Relaxed structures from a DFT study of Ga on S's site in free-standing monolayer GaS

They can include metastable forms and reference structures, such as a clean host or a free molecule. Learned potentials proposed many of the starting structures, and made any amorphous part.

A slab (Ga73S71, charge +1, net moment 2 μB), relaxed in r2SCAN+rVV10:
144
Lattice="21.4627 0 0 -10.7314 18.5873 0 0 0 21" pbc="T T F"
S 3.605 2.052 8.187
S 7.164 2.062 8.187
S 10.732 2.06 8.183
S 14.299 2.061 8.186
S 17.858 2.051 8.19
S -1.791 5.194 8.189
S 1.79 5.193 8.188
S 5.365 5.162 8.206
S 8.944 5.162 8.176
S 12.52 5.162 8.176
S 16.098 5.162 8.203
S -3.578 8.271 8.185
S 0.001 8.261 8.212
S 3.58 8.27 8.185
S 7.154 8.262 8.175
S 10.732 8.261 8.17
S 14.31 8.262 8.174
S -5.361 11.362 8.181
S -1.786 11.36 8.194
S 1.788 11.361 8.194
S 5.363 11.362 8.182
S 8.942 11.359 8.176
S 12.522 11.36 8.175
S -7.147 14.451 8.187
S -3.575 14.459 8.196
S 0.001 14.457 8.194
S 3.577 14.458 8.196
S 7.148 14.451 8.188
S 10.732 14.458 8.208
S -8.918 17.538 8.194
S 8.918 17.538 8.192
S -5.366 17.556 8.217
S -1.788 17.553 8.196
S 1.79 17.553 8.197
S 5.366 17.554 8.215
S 0 2.065 8.37
Ga 1.877 3.149 9.234
Ga 19.588 3.148 9.234
Ga 10.732 6.199 9.248
Ga 8.946 9.292 9.247
Ga 12.518 9.293 9.247
Ga 10.731 18.488 9.24
Ga 7.167 0.003 9.275
Ga 10.732 0 9.268
Ga 14.297 0.002 9.275
Ga 5.399 3.098 9.273
Ga 8.954 3.102 9.257
Ga 12.51 3.102 9.257
Ga 16.064 3.099 9.273
Ga -3.596 6.224 9.271
Ga 0 6.208 9.283
Ga 3.594 6.224 9.273
Ga 7.17 6.204 9.258
Ga 14.294 6.205 9.256
Ga -1.796 9.303 9.272
Ga 1.798 9.304 9.272
Ga 5.375 9.3 9.255
Ga 16.089 9.301 9.255
Ga -3.576 12.392 9.266
Ga 0.001 12.395 9.27
Ga 3.578 12.391 9.267
Ga 7.153 12.381 9.257
Ga 10.732 12.374 9.258
Ga 14.311 12.381 9.256
Ga -8.926 15.46 9.276
Ga -5.361 15.478 9.275
Ga -1.785 15.488 9.272
Ga 1.787 15.488 9.272
Ga 5.362 15.478 9.275
Ga 8.928 15.46 9.276
Ga -7.145 18.584 9.286
Ga 7.144 18.581 9.285
Ga 3.583 0 11.725
Ga 7.17 0.002 11.712
Ga 10.732 -0.001 11.707
Ga 14.294 0.002 11.712
Ga 5.44 3.105 11.715
Ga 8.963 3.105 11.695
Ga 12.501 3.105 11.695
Ga 16.024 3.105 11.714
Ga 2.091 3.271 11.682
Ga 19.371 3.274 11.679
Ga 0.001 6.203 11.722
Ga 7.177 6.208 11.696
Ga 10.732 6.201 11.686
Ga 14.288 6.208 11.694
Ga 3.62 6.255 11.714
Ga 17.843 6.257 11.712
Ga -1.796 9.306 11.709
Ga 1.799 9.307 11.709
Ga 5.382 9.307 11.694
Ga 8.949 9.291 11.686
Ga 12.517 9.291 11.686
Ga 16.083 9.308 11.693
Ga -3.575 12.392 11.705
Ga 0.001 12.396 11.708
Ga 3.577 12.392 11.706
Ga 7.151 12.371 11.695
Ga 10.733 12.366 11.696
Ga 14.314 12.371 11.694
Ga 8.913 15.421 11.717
Ga 12.551 15.42 11.717
Ga -5.359 15.476 11.712
Ga -1.783 15.487 11.709
Ga 1.785 15.487 11.71
Ga 5.36 15.475 11.712
Ga 10.732 18.239 11.686
Ga 7.15 18.582 11.723
Ga -0.002 2.066 12.052
S 3.656 2.068 12.83
S 7.195 2.065 12.797
S 10.732 2.067 12.779
S 14.269 2.065 12.797
S 17.809 2.066 12.824
S -1.828 5.231 12.824
S 1.829 5.231 12.824
S 5.387 5.175 12.776
S 8.953 5.167 12.771
S 12.512 5.168 12.77
S 16.078 5.175 12.775
S -3.596 8.297 12.794
S 0.001 8.266 12.777
S 3.597 8.297 12.794
S 7.163 8.267 12.77
S 10.733 8.261 12.763
S 14.302 8.267 12.769
S 8.943 11.349 12.771
S 12.523 11.349 12.771
S -5.365 11.358 12.777
S -1.787 11.363 12.784
S 1.788 11.364 12.784
S 5.367 11.358 12.779
S -7.132 14.421 12.798
S 7.133 14.421 12.798
S 10.732 14.432 12.778
S -3.572 14.455 12.785
S 0.001 14.456 12.787
S 3.573 14.454 12.786
S -8.903 17.486 12.827
S 8.904 17.485 12.828
S -5.362 17.553 12.779
S -1.784 17.552 12.786
S 1.786 17.552 12.786
S 5.363 17.552 12.78

A slab (Ga73S71, charge +1), relaxed in r2SCAN+rVV10:
144
Lattice="21.4627 0 0 -10.7314 18.5873 0 0 0 21" pbc="T T F"
S 3.683 2.043 8.069
S 1.807 5.267 8.107
S -8.875 17.481 8.081
S 8.865 17.494 8.119
S 7.212 2.063 8.188
S 10.764 2.063 8.235
S 5.38 5.174 8.224
S 8.968 5.163 8.21
S 12.544 5.157 8.246
S 14.327 8.246 8.248
S 3.592 8.31 8.193
S 7.167 8.267 8.201
S 10.749 8.253 8.221
S -5.349 11.334 8.238
S -1.786 11.349 8.243
S 8.946 11.35 8.203
S 12.533 11.341 8.214
S 1.782 11.366 8.229
S 5.361 11.364 8.206
S -7.126 14.412 8.194
S -3.567 14.447 8.22
S 7.122 14.425 8.198
S 10.73 14.443 8.229
S 0.001 14.456 8.232
S 3.568 14.459 8.23
S -5.357 17.55 8.225
S -1.775 17.55 8.219
S 1.798 17.557 8.243
S 17.91 2.048 8.341
S 14.336 2.063 8.264
S 16.122 5.149 8.297
S -1.761 5.153 8.333
S -3.562 8.238 8.266
S -0.001 8.256 8.279
S 5.369 17.559 8.28
S 0.144 1.989 8.876
Ga 3.563 0.013 9.235
Ga 7.173 0.005 9.283
Ga 5.427 3.077 9.254
Ga 8.973 3.104 9.294
Ga 12.53 3.098 9.326
Ga 19.66 3.11 9.332
Ga 2.21 3.326 9.273
Ga 0.071 6.201 9.349
Ga 7.184 6.208 9.279
Ga 10.742 6.195 9.302
Ga 14.307 6.198 9.339
Ga 3.6 6.262 9.265
Ga -5.36 9.285 9.328
Ga -1.789 9.304 9.339
Ga 1.809 9.313 9.309
Ga 5.387 9.309 9.282
Ga 8.955 9.289 9.285
Ga 12.527 9.287 9.304
Ga -3.573 12.391 9.311
Ga -0.001 12.396 9.313
Ga 3.579 12.391 9.299
Ga 7.153 12.369 9.284
Ga 10.737 12.364 9.283
Ga 14.318 12.366 9.298
Ga 8.899 15.441 9.271
Ga -8.897 15.452 9.262
Ga -5.36 15.472 9.286
Ga -1.788 15.489 9.302
Ga 1.783 15.487 9.313
Ga 5.358 15.463 9.311
Ga 10.743 18.136 9.278
Ga 0.002 18.585 9.31
Ga 3.567 18.583 9.339
Ga 16.075 3.099 9.378
Ga -3.586 6.213 9.378
Ga 7.181 18.524 9.355
Ga 0.041 2.052 11.366
Ga 3.511 0.042 11.689
Ga 7.144 0.016 11.718
Ga 10.712 -0.002 11.748
Ga 5.376 3.089 11.702
Ga 8.942 3.105 11.732
Ga 2.019 3.384 11.691
Ga 7.179 6.209 11.713
Ga 10.729 6.199 11.741
Ga 3.612 6.281 11.714
Ga 1.81 9.318 11.748
Ga 5.389 9.314 11.72
Ga 8.951 9.29 11.724
Ga 12.517 9.295 11.743
Ga -3.584 12.408 11.75
Ga 3.576 12.39 11.739
Ga 7.148 12.362 11.722
Ga 10.733 12.367 11.718
Ga 14.302 12.39 11.736
Ga 8.885 15.417 11.721
Ga -8.933 15.491 11.709
Ga -5.383 15.491 11.721
Ga -1.802 15.497 11.74
Ga 5.351 15.457 11.75
Ga 10.588 18.253 11.701
Ga 12.498 3.101 11.764
Ga 16.017 3.107 11.818
Ga 0.046 6.211 11.793
Ga 14.287 6.209 11.778
Ga 17.843 6.251 11.818
Ga -1.795 9.321 11.773
Ga 16.086 9.309 11.767
Ga -0.006 12.403 11.75
Ga 1.773 15.487 11.75
Ga 7.153 18.535 11.799
Ga 3.546 18.578 11.773
Ga 19.369 3.257 11.862
S 5.373 5.171 12.75
S -5.418 17.586 12.743
S 3.579 2.09 12.811
S 7.156 2.073 12.803
S 10.715 2.065 12.824
S 8.943 5.167 12.811
S 12.508 5.164 12.839
S 0.007 8.285 12.825
S 3.611 8.315 12.821
S 7.162 8.264 12.799
S 10.732 8.262 12.813
S 14.302 8.271 12.841
S -5.372 11.373 12.826
S -1.796 11.381 12.837
S 1.785 11.373 12.823
S 5.367 11.358 12.809
S 8.944 11.352 12.801
S 12.517 11.359 12.814
S 3.56 14.449 12.824
S 7.123 14.402 12.824
S 10.727 14.45 12.757
S -7.161 14.456 12.806
S -3.596 14.477 12.814
S -0.017 14.465 12.823
S 1.762 17.548 12.836
S 5.339 17.532 12.83
S -8.966 17.553 12.814
S -1.816 17.561 12.813
S 17.816 2.03 12.931
S 14.266 2.052 12.875
S -1.788 5.221 12.927
S 16.079 5.173 12.879
S 1.866 5.297 12.905
S -3.584 8.297 12.875
S 8.86 17.423 12.913

A slab (Ga73S71, charge +1), relaxed in r2SCAN+rVV10:
144
Lattice="21.4627 0 0 -10.7314 18.5873 0 0 0 21" pbc="T T F"
S 3.661 2.057 8.116
S 1.825 5.237 8.117
S 7.202 2.061 8.18
S 10.753 2.058 8.198
S 14.313 2.055 8.217
S 5.398 5.18 8.188
S 8.974 5.172 8.186
S 12.541 5.165 8.213
S 16.112 5.157 8.249
S -3.573 8.248 8.246
S 0.001 8.257 8.235
S 3.599 8.302 8.181
S 7.178 8.281 8.187
S 10.754 8.272 8.209
S 14.322 8.263 8.232
S -1.796 11.349 8.232
S -5.367 11.357 8.248
S 1.781 11.359 8.216
S 5.372 11.378 8.199
S 8.957 11.374 8.214
S 12.53 11.368 8.233
S -0.011 14.448 8.221
S -7.163 14.465 8.246
S -3.588 14.452 8.231
S 3.567 14.453 8.22
S 7.149 14.463 8.218
S -1.79 17.545 8.215
S 1.782 17.545 8.219
S 5.354 17.546 8.243
S -5.368 17.555 8.235
S 17.882 2.042 8.257
S -1.777 5.16 8.261
S 10.735 14.47 8.25
S -8.939 17.564 8.261
S 8.922 17.559 8.255
S 0.085 2.112 8.36
Ga 5.425 3.104 9.242
Ga 2.016 3.227 9.237
Ga 3.614 6.241 9.243
Ga 3.601 0.046 9.286
Ga 7.168 0.011 9.285
Ga 10.725 -0.001 9.287
Ga 8.974 3.108 9.265
Ga 12.521 3.1 9.283
Ga 16.07 3.095 9.308
Ga 19.671 3.096 9.264
Ga -3.576 6.199 9.329
Ga 0.053 6.192 9.287
Ga 7.192 6.215 9.257
Ga 10.749 6.205 9.278
Ga 14.31 6.202 9.305
Ga -5.361 9.291 9.319
Ga -1.786 9.292 9.313
Ga 1.806 9.297 9.286
Ga 5.391 9.312 9.266
Ga 8.961 9.301 9.279
Ga 12.531 9.298 9.301
Ga -7.153 12.394 9.319
Ga -3.576 12.391 9.313
Ga -0.006 12.386 9.299
Ga 3.575 12.384 9.288
Ga 7.158 12.388 9.284
Ga 10.738 12.387 9.306
Ga -8.939 15.487 9.329
Ga -5.365 15.489 9.313
Ga -1.795 15.485 9.299
Ga 1.774 15.479 9.296
Ga 5.349 15.469 9.302
Ga 8.928 15.466 9.31
Ga 3.553 18.581 9.302
Ga 7.121 18.565 9.331
Ga 10.729 18.582 9.264
Ga 7.155 0.015 11.724
Ga 3.572 0.061 11.726
Ga 5.467 3.115 11.685
Ga 8.976 3.111 11.703
Ga 12.492 3.101 11.721
Ga 15.984 3.093 11.747
Ga 19.339 3.055 11.718
Ga 2.131 3.292 11.661
Ga 0.051 6.158 11.727
Ga 7.199 6.219 11.693
Ga 10.745 6.206 11.717
Ga 14.301 6.204 11.744
Ga 3.644 6.271 11.686
Ga -1.784 9.282 11.748
Ga 1.804 9.284 11.725
Ga 5.394 9.312 11.704
Ga 8.96 9.297 11.717
Ga 12.528 9.297 11.74
Ga -0.01 12.38 11.737
Ga 3.565 12.37 11.727
Ga 7.144 12.363 11.722
Ga 10.736 12.378 11.745
Ga 5.325 15.447 11.74
Ga 8.883 15.392 11.749
Ga -5.372 15.496 11.748
Ga -1.802 15.484 11.737
Ga 1.761 15.472 11.733
Ga 10.526 18.314 11.717
Ga -0.023 18.585 11.726
Ga 3.522 18.571 11.74
Ga 17.88 6.181 11.77
Ga -5.361 9.285 11.758
Ga -7.158 12.397 11.759
Ga -3.577 12.39 11.751
Ga 12.506 15.49 11.771
Ga 7.062 18.531 11.768
Ga 0.146 2.145 12.161
S 5.409 5.186 12.747
S 14.242 2.046 12.83
S 3.721 2.106 12.822
S 7.214 2.079 12.796
S 10.728 2.063 12.801
S -1.748 5.066 12.816
S 16.087 5.148 12.828
S 8.963 5.172 12.784
S 12.519 5.161 12.804
S 1.897 5.263 12.821
S -3.564 8.239 12.841
S 0.009 8.224 12.793
S 3.619 8.302 12.797
S 7.173 8.271 12.785
S 10.74 8.264 12.803
S 14.31 8.259 12.827
S -1.791 11.345 12.822
S 1.778 11.341 12.805
S -5.366 11.357 12.827
S 5.363 11.354 12.802
S 8.942 11.356 12.806
S 12.521 11.358 12.828
S -0.02 14.444 12.813
S 3.543 14.429 12.812
S 7.105 14.406 12.831
S -7.165 14.477 12.841
S -3.589 14.459 12.822
S 10.715 14.453 12.829
S 1.749 17.537 12.811
S 5.292 17.511 12.829
S -9.007 17.637 12.815
S -5.391 17.578 12.792
S -1.807 17.552 12.804
S 17.728 2.007 12.882
S 8.814 17.444 12.884

A slab (Ga73S71, charge +2, net moment 1 μB), relaxed in HSE06:
144
Lattice="21.5908 0 0 -10.7954 18.6982 0 0 0 21" pbc="T T F"
S 3.696 2.052 8.112
S 1.818 5.291 8.133
S -8.926 17.591 8.116
S 8.923 17.598 8.136
S 7.241 2.077 8.204
S 10.812 2.077 8.233
S 14.395 2.078 8.246
S 5.414 5.205 8.226
S 9.012 5.196 8.22
S 12.602 5.193 8.239
S -3.597 8.31 8.247
S 3.613 8.348 8.209
S 7.206 8.316 8.215
S 10.804 8.307 8.225
S 14.399 8.306 8.239
S -5.388 11.414 8.234
S -1.797 11.424 8.238
S 1.797 11.434 8.231
S 5.395 11.43 8.219
S 8.997 11.418 8.216
S 12.601 11.414 8.221
S -7.174 14.508 8.206
S -3.59 14.537 8.226
S 0.002 14.543 8.233
S 3.592 14.544 8.232
S 7.173 14.515 8.211
S 10.795 14.526 8.227
S -5.384 17.653 8.23
S -1.788 17.656 8.225
S 1.803 17.66 8.239
S 17.965 2.057 8.263
S -1.794 5.231 8.262
S 16.194 5.195 8.26
S 0 8.316 8.259
S 5.394 17.658 8.26
S 0.077 2.037 8.699
Ga 19.688 3.179 9.199
Ga 2.129 3.299 9.185
Ga 10.803 18.331 9.184
Ga 7.223 0.003 9.287
Ga 10.797 0 9.303
Ga 14.375 -0.002 9.318
Ga 5.472 3.118 9.268
Ga 9.023 3.126 9.294
Ga 12.586 3.124 9.311
Ga 16.136 3.137 9.332
Ga 7.229 6.25 9.286
Ga 10.799 6.239 9.299
Ga 14.373 6.246 9.316
Ga 0.041 6.263 9.316
Ga 3.644 6.298 9.273
Ga 17.948 6.274 9.333
Ga 9.006 9.345 9.29
Ga 12.592 9.345 9.3
Ga -1.806 9.368 9.318
Ga 1.818 9.373 9.302
Ga 5.421 9.365 9.289
Ga 16.183 9.354 9.312
Ga 7.196 12.44 9.29
Ga 10.798 12.431 9.287
Ga 14.4 12.439 9.295
Ga -3.596 12.465 9.303
Ga 0 12.472 9.305
Ga 3.6 12.465 9.299
Ga -8.96 15.519 9.269
Ga 8.964 15.513 9.275
Ga -5.386 15.56 9.288
Ga -1.795 15.58 9.299
Ga 1.795 15.58 9.306
Ga 5.387 15.555 9.303
Ga -7.181 18.691 9.253
Ga 7.191 18.65 9.317
Ga 0.021 2.066 11.146
Ga 3.574 0.016 11.723
Ga 7.204 0.008 11.748
Ga 5.448 3.123 11.741
Ga 2.12 3.377 11.674
Ga 7.226 6.25 11.749
Ga 3.65 6.309 11.748
Ga 10.796 12.433 11.75
Ga 8.956 15.5 11.749
Ga 12.614 15.536 11.742
Ga -5.401 15.574 11.749
Ga 10.729 18.29 11.675
Ga 10.786 0 11.767
Ga 9.007 3.127 11.759
Ga 12.571 3.125 11.776
Ga 16.102 3.14 11.8
Ga 19.443 3.315 11.779
Ga 10.793 6.24 11.764
Ga 0.029 6.257 11.779
Ga 14.362 6.252 11.782
Ga 17.928 6.299 11.801
Ga 9.004 9.346 11.755
Ga 12.588 9.349 11.765
Ga -1.807 9.373 11.778
Ga 1.816 9.373 11.765
Ga 5.421 9.367 11.753
Ga 16.174 9.366 11.776
Ga 7.194 12.438 11.754
Ga -3.602 12.474 11.767
Ga -0.003 12.475 11.768
Ga 3.599 12.466 11.763
Ga 14.391 12.452 11.759
Ga -1.803 15.585 11.762
Ga 1.79 15.58 11.768
Ga 5.385 15.556 11.767
Ga 3.574 18.694 11.779
Ga 7.189 18.662 11.779
S 3.61 2.091 12.827
S 7.207 2.081 12.827
S 10.787 2.078 12.838
S 5.408 5.202 12.794
S 8.998 5.198 12.831
S 12.584 5.197 12.846
S 0.004 8.318 12.827
S 3.62 8.346 12.837
S 7.204 8.314 12.825
S 10.795 8.312 12.833
S 14.387 8.319 12.846
S -5.401 11.436 12.838
S -1.802 11.438 12.842
S 1.798 11.435 12.836
S 5.398 11.427 12.831
S 8.997 11.42 12.826
S 12.593 11.425 12.832
S -7.194 14.535 12.828
S -0.008 14.548 12.835
S 3.591 14.541 12.836
S 7.177 14.508 12.839
S 10.795 14.532 12.796
S -3.608 14.555 12.829
S -9.002 17.646 12.827
S -5.431 17.68 12.78
S -1.814 17.663 12.829
S 1.788 17.657 12.842
S 5.393 17.653 12.829
S 14.364 2.072 12.866
S 17.945 2.06 12.888
S -1.806 5.241 12.886
S 16.174 5.206 12.866
S 1.844 5.271 12.877
S -3.607 8.34 12.866
S 8.951 17.583 12.879

A slab (Ga73S71, charge +1, net moment 2 μB), relaxed in HSE06:
144
Lattice="21.5908 0 0 -10.7954 18.6982 0 0 0 21" pbc="T T F"
S 3.628 2.063 8.181
S 7.205 2.074 8.185
S 10.794 2.074 8.179
S 14.384 2.074 8.182
S 17.964 2.064 8.181
S -1.802 5.225 8.179
S 1.802 5.225 8.178
S 5.399 5.193 8.198
S 8.997 5.193 8.172
S 12.593 5.193 8.171
S 16.191 5.194 8.194
S -3.601 8.32 8.179
S 0 8.31 8.207
S 3.601 8.319 8.179
S 7.197 8.311 8.17
S 10.795 8.31 8.166
S 14.393 8.312 8.17
S -5.396 11.429 8.177
S -1.799 11.428 8.187
S 1.798 11.428 8.186
S 5.395 11.429 8.175
S 8.995 11.427 8.171
S 12.595 11.427 8.172
S -7.191 14.538 8.185
S -3.599 14.545 8.191
S -0.001 14.544 8.188
S 3.597 14.545 8.189
S 7.19 14.538 8.183
S 10.795 14.543 8.2
S -8.971 17.641 8.187
S 8.97 17.641 8.183
S -5.4 17.66 8.216
S -1.801 17.658 8.192
S 1.798 17.658 8.19
S 5.398 17.66 8.212
S 0 2.077 8.395
Ga 9.005 3.121 9.245
Ga 12.584 3.121 9.243
Ga 1.897 3.172 9.222
Ga 19.696 3.171 9.223
Ga 7.212 6.242 9.244
Ga 10.795 6.236 9.235
Ga 14.378 6.241 9.241
Ga 8.999 9.348 9.234
Ga 12.591 9.348 9.234
Ga 5.407 9.356 9.24
Ga 16.184 9.356 9.241
Ga 10.795 12.448 9.245
Ga 7.196 12.455 9.243
Ga 14.394 12.455 9.244
Ga 10.793 18.587 9.228
Ga 7.209 0.003 9.264
Ga 10.795 0 9.255
Ga 14.381 0.003 9.261
Ga 5.429 3.119 9.26
Ga 16.16 3.12 9.256
Ga 0 6.243 9.267
Ga 3.617 6.259 9.256
Ga 17.973 6.259 9.254
Ga -1.808 9.359 9.256
Ga 1.808 9.359 9.256
Ga -3.6 12.465 9.252
Ga 0 12.469 9.254
Ga 3.599 12.465 9.251
Ga -5.395 15.569 9.264
Ga -1.797 15.581 9.258
Ga 1.796 15.58 9.257
Ga 5.393 15.57 9.261
Ga 8.982 15.553 9.261
Ga 12.607 15.552 9.262
Ga -7.19 18.695 9.275
Ga 7.188 18.693 9.271
Ga 7.213 0.001 11.725
Ga 10.795 -0.001 11.717
Ga 14.377 0.001 11.722
Ga 5.474 3.125 11.726
Ga 9.016 3.123 11.707
Ga 12.574 3.123 11.706
Ga 16.115 3.125 11.722
Ga 2.126 3.305 11.687
Ga 19.467 3.303 11.689
Ga 0 6.242 11.73
Ga 7.22 6.247 11.705
Ga 10.795 6.239 11.698
Ga 14.37 6.246 11.703
Ga 3.645 6.296 11.722
Ga 17.946 6.296 11.72
Ga 9.001 9.346 11.697
Ga 12.589 9.346 11.697
Ga -1.809 9.363 11.717
Ga 1.808 9.364 11.717
Ga 5.414 9.364 11.703
Ga 16.177 9.363 11.703
Ga 7.192 12.444 11.705
Ga 10.795 12.438 11.706
Ga 14.398 12.445 11.707
Ga -3.599 12.466 11.714
Ga 0 12.47 11.716
Ga 3.597 12.466 11.713
Ga 8.964 15.51 11.727
Ga 12.625 15.51 11.728
Ga -5.391 15.567 11.725
Ga -1.796 15.579 11.719
Ga 1.795 15.579 11.718
Ga 5.389 15.567 11.722
Ga 10.793 18.322 11.694
Ga -7.191 18.695 11.739
Ga 7.189 18.693 11.735
Ga 0.001 2.078 12.065
S 3.683 2.08 12.834
S 7.238 2.077 12.8
S 10.795 2.078 12.782
S 14.352 2.077 12.797
S 17.905 2.078 12.83
S 5.419 5.208 12.777
S 9.005 5.199 12.774
S 12.585 5.198 12.772
S 16.171 5.207 12.774
S -1.844 5.269 12.827
S 1.843 5.269 12.827
S -3.619 8.347 12.794
S 0 8.317 12.776
S 3.618 8.348 12.793
S 7.204 8.317 12.772
S 10.795 8.31 12.767
S 14.386 8.316 12.771
S -5.398 11.426 12.78
S -1.799 11.432 12.784
S 1.798 11.432 12.784
S 5.397 11.426 12.779
S 8.994 11.416 12.773
S 12.595 11.416 12.773
S -7.175 14.506 12.801
S -3.593 14.54 12.788
S 0 14.542 12.787
S 3.592 14.54 12.787
S 7.174 14.506 12.798
S 10.794 14.517 12.78
S -8.955 17.584 12.834
S 8.952 17.583 12.834
S -5.393 17.656 12.784
S -1.795 17.655 12.789
S 1.794 17.656 12.788
S 5.391 17.656 12.781

A slab (Ga73S71, charge +1), relaxed in HSE06:
144
Lattice="21.5908 0 0 -10.7954 18.6982 0 0 0 21" pbc="T T F"
S 3.707 2.059 8.063
S 1.821 5.305 8.098
S -8.931 17.584 8.076
S 8.915 17.593 8.111
S 7.256 2.076 8.182
S 10.828 2.077 8.229
S 5.413 5.207 8.217
S 9.021 5.195 8.205
S 12.619 5.189 8.241
S 7.21 8.317 8.196
S 10.813 8.304 8.216
S 14.411 8.296 8.243
S 3.614 8.362 8.189
S -5.381 11.402 8.233
S -1.797 11.417 8.238
S 1.792 11.435 8.225
S 5.393 11.433 8.201
S 8.999 11.418 8.199
S 12.607 11.41 8.209
S -7.17 14.499 8.19
S -3.589 14.534 8.216
S 0 14.543 8.227
S 3.589 14.546 8.226
S 7.164 14.511 8.195
S 10.793 14.529 8.224
S -5.389 17.655 8.218
S -1.785 17.655 8.214
S 1.809 17.663 8.238
S 14.424 2.078 8.263
S 18.02 2.062 8.345
S -1.771 5.18 8.336
S 16.218 5.181 8.292
S -3.584 8.285 8.264
S -0.001 8.305 8.275
S 5.402 17.665 8.277
S 0.148 2 8.879
Ga 3.585 0.013 9.219
Ga 5.461 3.099 9.239
Ga -8.952 15.543 9.248
Ga 7.215 0.006 9.269
Ga 10.798 -0.002 9.295
Ga -1.801 3.123 9.309
Ga 9.026 3.123 9.279
Ga 12.604 3.118 9.312
Ga 2.229 3.355 9.259
Ga 0.074 6.239 9.336
Ga 7.227 6.246 9.266
Ga 10.806 6.234 9.289
Ga 14.391 6.236 9.326
Ga 3.624 6.302 9.251
Ga -5.393 9.342 9.314
Ga 9.008 9.345 9.272
Ga 12.6 9.343 9.291
Ga -1.8 9.36 9.326
Ga 1.82 9.37 9.296
Ga 5.42 9.366 9.269
Ga 7.195 12.442 9.272
Ga 10.8 12.438 9.271
Ga 14.403 12.44 9.285
Ga -3.595 12.465 9.297
Ga -0.002 12.471 9.299
Ga 3.599 12.466 9.286
Ga 8.952 15.531 9.258
Ga -5.393 15.566 9.272
Ga -1.799 15.582 9.288
Ga 1.793 15.581 9.299
Ga 5.389 15.556 9.299
Ga 10.803 18.238 9.267
Ga 7.225 18.633 9.343
Ga 3.588 18.695 9.326
Ga 16.171 3.122 9.369
Ga 17.98 6.248 9.369
Ga 0.05 2.061 11.366
Ga 3.532 0.043 11.697
Ga 7.186 0.017 11.728
Ga 5.41 3.11 11.711
Ga 8.996 3.125 11.742
Ga 2.038 3.415 11.7
Ga 7.221 6.247 11.724
Ga 3.636 6.32 11.725
Ga 9.004 9.347 11.735
Ga 5.421 9.371 11.731
Ga 7.19 12.436 11.733
Ga 10.796 12.443 11.73
Ga 14.387 12.466 11.747
Ga 8.939 15.509 11.732
Ga -8.988 15.584 11.719
Ga -5.416 15.586 11.731
Ga -1.814 15.59 11.75
Ga 10.644 18.355 11.712
Ga 10.775 -0.001 11.758
Ga 12.57 3.121 11.774
Ga 16.106 3.129 11.833
Ga 0.048 6.249 11.804
Ga 10.792 6.238 11.752
Ga 14.37 6.248 11.788
Ga 17.945 6.291 11.833
Ga -1.805 9.377 11.783
Ga 1.82 9.375 11.759
Ga 12.591 9.353 11.754
Ga 16.18 9.367 11.777
Ga -3.607 12.483 11.76
Ga -0.007 12.478 11.761
Ga 3.596 12.465 11.75
Ga 5.382 15.549 11.762
Ga 1.782 15.58 11.761
Ga 7.195 18.644 11.811
Ga 3.566 18.689 11.784
Ga 19.463 3.288 11.872
S -5.452 17.693 12.745
S 3.604 2.106 12.808
S 7.2 2.087 12.803
S 10.778 2.078 12.826
S 5.405 5.203 12.752
S 8.995 5.199 12.812
S 12.581 5.197 12.84
S 0.006 8.335 12.827
S 7.205 8.314 12.801
S 10.795 8.312 12.815
S 14.386 8.322 12.842
S 3.633 8.367 12.823
S -5.405 11.442 12.828
S -1.807 11.449 12.838
S 1.794 11.442 12.825
S 5.398 11.427 12.812
S 8.997 11.42 12.803
S 12.591 11.428 12.816
S -7.205 14.543 12.807
S 3.58 14.537 12.826
S 7.165 14.487 12.826
S 10.79 14.537 12.761
S -3.619 14.564 12.815
S -0.018 14.552 12.825
S 5.37 17.638 12.833
S -9.021 17.657 12.812
S -1.828 17.667 12.814
S 1.772 17.654 12.837
S 17.914 2.043 12.937
S 14.348 2.065 12.877
S 16.171 5.206 12.885
S -1.802 5.256 12.934
S 1.879 5.336 12.911
S -3.607 8.349 12.876
S 8.907 17.523 12.921
